Relaxed structures from a DFT study of the gas-phase ligand exchange MoF6 + AlH(CH3)2 → MoHF5 + Al(CH3)2F

They can include metastable forms and fragments. Learned potentials proposed many of the starting structures.

The products' complex (1 Al, 2 C, 6 F, 7 H and 1 Mo atoms, singlet), relaxed in ωB97X-D3(BJ):
17
pbc="F F F"
Mo 1.906 -0.003 -0.163
F -2.075 0.266 -2.049
F 1.966 0.807 -1.802
F 3.614 0.604 0.146
F 2.62 -1.698 -0.444
F 1.032 -0.892 1.221
F 0.236 -1.024 -1.216
Al -1.306 -0.428 -0.761
C -2.234 -1.136 0.761
H -2.762 -2.065 0.487
H -2.994 -0.428 1.129
H -1.54 -1.372 1.581
C 0.166 1.355 0.02
H -0.333 1.407 -0.974
H 0.444 2.408 0.169
H -0.517 1.111 0.852
H 1.779 1.087 1.042

An intermediate (1 Al, 2 C, 6 F, 7 H and 1 Mo atoms, singlet), relaxed in ωB97X-D3(BJ):
17
pbc="F F F"
Mo 1.708 -1.187 0.398
F 0.614 -0.303 -1.275
F 0.413 -2.441 0.092
F 2.46 -1.84 -1.14
F 2.344 0.519 0.327
F 1.302 -1.564 2.167
F 3.34 -1.631 1.096
Al -0.698 0.514 -0.437
C -2.342 -0.504 -0.409
H -2.174 -1.561 -0.666
H -3.078 -0.09 -1.119
H -2.808 -0.47 0.591
C -0.396 2.408 -0.18
H -1.046 3.006 -0.842
H -0.636 2.706 0.855
H 0.649 2.692 -0.378
H 0.349 -0.254 0.92

The reactants' complex (1 Al, 2 C, 6 F, 7 H and 1 Mo atoms, singlet), relaxed in ωB97X-D3(BJ):
17
pbc="F F F"
Mo 1.58 -1.572 0.127
F 0.853 -0.182 -0.881
F 0.407 -2.7 -0.664
F 2.762 -1.862 -1.215
F 2.721 -0.378 0.869
F 0.372 -1.225 1.426
F 2.29 -2.918 1.094
Al -0.819 1.256 -0.737
C -2.177 -0.151 -0.599
H -3.189 0.29 -0.652
H -2.128 -0.713 0.349
H -2.112 -0.875 -1.429
C -0.102 2.122 0.869
H -0.686 3.029 1.106
H -0.138 1.478 1.764
H 0.942 2.454 0.729
H -0.575 1.947 -2.153
